Relaxed surfaces of LiMg6 (P63/m)

Miller indices refer to the conventional cell with roughly a = 8.3 Å, c = 5.1 Å. A slab's termination, or an adsorbate's site, needn't be the most stable one. Unless it was free, the lattice is the bulk crystal's, which may come from another functional.

A (0001) slab (6 Li and 36 Mg atoms), relaxed in r2SCAN:
42
Lattice="8.3518 0 0 -4.1759 7.2329 0 0 0 27.1069" pbc="T T F"
Mg 4.775 0.701 7.122
Mg -0.598 1.726 7.098
Mg 2.395 2.747 7.122
Mg 5.357 3.785 7.122
Li 0 4.822 7.12
Mg 2.98 5.852 7.098
Mg -2.382 6.887 7.098
Mg 6.553 0.356 9.705
Mg 1.208 1.38 9.705
Li 4.176 2.411 9.738
Mg -1.198 3.451 9.683
Mg 1.786 4.47 9.683
Mg 4.767 5.496 9.705
Mg -0.588 6.545 9.683
Mg 4.757 0.696 12.273
Mg -0.586 1.744 12.27
Mg 2.4 2.765 12.273
Mg 5.371 3.772 12.273
Li 0 4.822 12.263
Mg 2.959 5.853 12.27
Mg -2.373 6.869 12.27
Mg 6.549 0.364 14.837
Mg 1.217 1.379 14.837
Li 4.176 2.411 14.844
Mg -1.195 3.461 14.834
Mg 1.776 4.468 14.834
Mg 4.762 5.489 14.837
Mg -0.581 6.537 14.834
Mg 4.764 0.688 17.424
Mg -0.591 1.736 17.402
Mg 2.39 2.763 17.424
Mg 5.374 3.782 17.424
Li 0 4.822 17.369
Mg 2.968 5.853 17.402
Mg -2.377 6.876 17.402
Mg 6.558 0.345 20.009
Mg 1.196 1.381 20.009
Li 4.176 2.411 19.987
Mg -1.181 3.448 19.985
Mg 1.78 4.486 19.985
Mg 4.774 5.507 20.009
Mg -0.599 6.532 19.985

A (21-30) slab (8 Li and 48 Mg atoms), relaxed in r2SCAN:
56
Lattice="5.1148 0 0 0 22.0968 0 0 0 23.4626" pbc="T T F"
Li 3.836 18.933 7.21
Mg 3.836 0.033 7.3
Mg 3.836 3.152 7.323
Mg 3.836 6.302 7.293
Mg 3.836 9.477 7.334
Mg 3.836 15.771 7.305
Mg 3.836 12.621 7.382
Li 1.279 1.577 8.047
Mg 1.279 4.737 8.015
Mg 1.279 7.89 8.003
Mg 1.279 11.037 8.024
Mg 1.279 14.21 8.05
Mg 1.279 17.367 8.045
Mg 1.279 20.509 8.003
Mg 3.836 20.488 9.902
Mg 3.836 1.578 9.98
Mg 3.836 4.734 10.035
Mg 3.836 7.896 10
Li 3.836 11.043 10.021
Mg 3.836 14.241 10.043
Mg 3.836 17.356 9.969
Mg 1.279 3.138 10.735
Mg 1.279 12.603 10.745
Mg 1.279 22.08 10.746
Mg 1.279 6.331 10.781
Mg 1.279 9.481 10.763
Li 1.279 15.794 10.774
Mg 1.279 18.94 10.792
Mg 3.836 0 12.671
Li 3.836 3.146 12.689
Mg 3.836 6.337 12.718
Mg 3.836 9.459 12.7
Mg 3.836 12.61 12.681
Mg 3.836 15.802 12.728
Mg 3.836 18.957 12.717
Mg 1.279 4.699 13.419
Li 1.279 7.898 13.442
Mg 1.279 14.206 13.428
Mg 1.279 1.584 13.494
Mg 1.279 11.044 13.463
Mg 1.279 17.362 13.482
Mg 1.279 20.549 13.561
Mg 3.836 1.573 15.418
Mg 3.836 4.73 15.413
Mg 3.836 7.904 15.439
Mg 3.836 14.203 15.448
Li 3.836 17.364 15.416
Mg 3.836 11.05 15.459
Mg 3.836 20.527 15.46
Mg 1.279 6.32 16.081
Mg 1.279 9.463 16.129
Mg 1.279 15.788 16.14
Mg 1.279 3.169 16.157
Mg 1.279 12.638 16.17
Mg 1.279 18.908 16.163
Li 1.279 0.008 16.252

A (21-31) slab (10 Li and 60 Mg atoms), relaxed in r2SCAN:
70
Lattice="9.7936 0 0 -1.7813 13.0852 0 0 0 24.4097" pbc="T T F"
Mg 9.623 0.261 7.187
Mg 2.348 2.14 7.223
Mg 4.891 3.964 7.166
Mg 7.412 5.847 7.212
Li 0.209 7.723 7.178
Mg 2.781 9.63 7.19
Mg 5.33 11.468 7.209
Mg 6.76 1.452 7.538
Mg 4.59 7.071 7.524
Li 2.422 12.701 7.523
Mg 9.303 3.339 7.568
Mg 2.072 5.181 7.588
Mg 7.149 8.929 7.565
Mg -0.133 10.808 7.565
Mg 1.863 0.136 9.554
Mg 4.399 1.975 9.566
Mg 6.943 3.835 9.604
Mg -0.292 5.734 9.568
Mg 2.253 7.61 9.551
Mg 4.822 9.483 9.59
Li 7.34 11.338 9.577
Mg 8.799 1.336 10.012
Li 1.559 3.212 10.033
Mg 4.099 5.063 10.009
Mg 6.642 6.941 10.045
Mg -0.619 8.817 9.969
Mg 1.948 10.717 9.979
Mg 4.485 12.574 9.991
Mg 3.926 0.025 12
Li 6.437 1.883 11.972
Mg 8.988 3.773 11.958
Mg 1.72 5.614 11.974
Mg 4.278 7.478 12.011
Mg 6.848 9.363 12.002
Mg -0.425 11.231 11.96
Mg 1.063 1.246 12.399
Mg 3.621 3.11 12.436
Li 8.698 6.842 12.437
Mg 1.415 8.699 12.41
Mg 3.985 10.578 12.45
Mg 6.505 12.446 12.408
Mg 6.146 4.951 12.452
Mg 8.492 1.783 14.365
Mg 1.242 3.661 14.401
Li 3.782 5.512 14.376
Mg 6.335 7.388 14.398
Mg -0.925 9.236 14.419
Mg 1.612 11.092 14.43
Mg 4.179 12.993 14.441
Mg 5.633 2.99 14.841
Mg 8.192 4.889 14.806
Mg 0.942 6.75 14.843
Li 6.013 10.472 14.833
Mg -1.262 12.327 14.82
Mg 3.088 1.114 14.859
Mg 3.478 8.588 14.856
Mg 3.269 3.543 16.822
Mg 5.832 5.385 16.842
Mg 3.693 11.002 16.845
Mg 6.204 12.88 16.845
Mg 0.751 1.654 16.886
Mg 8.374 7.272 16.872
Li 1.137 9.108 16.886
Li 5.132 1.001 17.231
Mg 7.723 2.877 17.198
Mg 0.45 4.761 17.243
Mg 2.993 6.584 17.187
Mg 5.511 8.463 17.222
Mg 8.023 10.341 17.201
Mg 0.779 12.179 17.22

A (11-20) slab (6 Li and 36 Mg atoms), relaxed in r2SCAN:
42
Lattice="5.1148 0 0 0 14.4658 0 0 0 26.8477" pbc="T T F"
Li 3.836 12.097 7.19
Mg 3.836 8.974 7.837
Mg 1.279 13.772 7.887
Mg 1.279 10.705 8.276
Mg 3.836 5.853 8.465
Mg 1.279 7.557 8.839
Mg 3.836 2.723 9.005
Mg 1.279 4.437 9.452
Mg 3.836 14.14 9.576
Mg 3.836 11.069 10.121
Mg 1.279 1.389 10.181
Mg 3.836 7.957 10.765
Mg 1.279 12.732 10.822
Li 1.279 9.638 11.233
Li 3.836 4.791 11.358
Mg 1.279 6.504 11.815
Mg 3.836 1.723 12.011
Mg 1.279 3.458 12.494
Mg 3.836 13.118 12.657
Mg 3.836 10.023 13.091
Mg 1.279 0.368 13.192
Mg 3.836 6.864 13.656
Mg 1.279 11.676 13.756
Mg 1.279 8.581 14.191
Mg 3.836 3.775 14.354
Mg 1.279 5.51 14.836
Mg 3.836 0.728 15.032
Li 1.279 2.441 15.489
Li 3.836 12.06 15.615
Mg 3.836 8.966 16.025
Mg 1.279 13.741 16.083
Mg 3.836 5.843 16.667
Mg 1.279 10.63 16.727
Mg 1.279 7.559 17.272
Mg 3.836 2.795 17.396
Mg 1.279 4.51 17.843
Mg 3.836 14.142 18.008
Mg 1.279 1.379 18.382
Mg 3.836 10.994 18.572
Mg 3.836 7.926 18.961
Mg 1.279 12.725 19.011
Li 1.279 9.602 19.657
